Relaxed point defects in AgSbTe (Pnma)

Each is one defect in a periodic cell, named by the atoms that it adds and removes. Nearby atoms may have rearranged, and its site needn't be the most stable one. Unless it was free, the lattice is the bulk crystal's, which may come from another functional.

One Sb vacancy (Ag16Sb15Te16), relaxed in r2SCAN+rVV10:
47
Lattice="0 9.0759 -6.4779 0 0 -12.9558 -13.3074 0 -25.9115" pbc="T T T"
Te -10.981 7.87 -39.882
Sb -12.902 5.698 -36.541
Ag -13.302 1.134 -36.38
Ag -9.063 7.93 -35.067
Te -10.981 3.475 -33.404
Te -11.161 8.224 -33.298
Ag -10.948 1.134 -31.955
Ag -10.879 5.841 -31.99
Te -8.783 1.134 -30.174
Te -8.76 5.678 -30.157
Sb -13.001 1.134 -30.055
Sb -12.902 5.647 -30.063
Ag -8.893 8.097 -28.773
Ag -9.063 3.415 -28.589
Sb -6.838 7.972 -26.897
Te -11.161 3.121 -26.82
Sb -6.904 3.386 -26.818
Ag -10.879 5.504 -25.512
Sb -6.347 5.699 -25.081
Sb -6.449 1.134 -24.97
Te -9.07 1.134 -24.038
Te -8.76 5.667 -23.679
Ag -4.288 5.625 -23.226
Ag -8.893 3.248 -22.295
Te -4.339 3.367 -21.668
Te -4.481 7.921 -21.72
Sb -6.838 3.373 -20.419
Sb -6.904 7.959 -20.34
Ag -2.316 7.89 -19.99
Sb -6.353 1.134 -18.584
Sb -6.347 5.646 -18.604
Te -2.062 5.654 -18.42
Ag -4.27 1.134 -16.756
Ag -4.288 5.72 -16.749
Sb -0.03 7.952 -15.446
Sb -0.199 3.401 -15.318
Te -4.481 3.424 -15.242
Te -4.339 7.978 -15.19
Ag -2.037 7.909 -13.583
Ag -2.316 3.454 -13.512
Te -2.112 1.134 -12.129
Te -2.062 5.691 -11.942
Ag -4.188 1.134 -10.359
Sb -0.03 3.393 -8.968
Sb -0.199 7.944 -8.84
Ag -2.037 3.436 -7.105
Te -2.105 1.134 -5.539
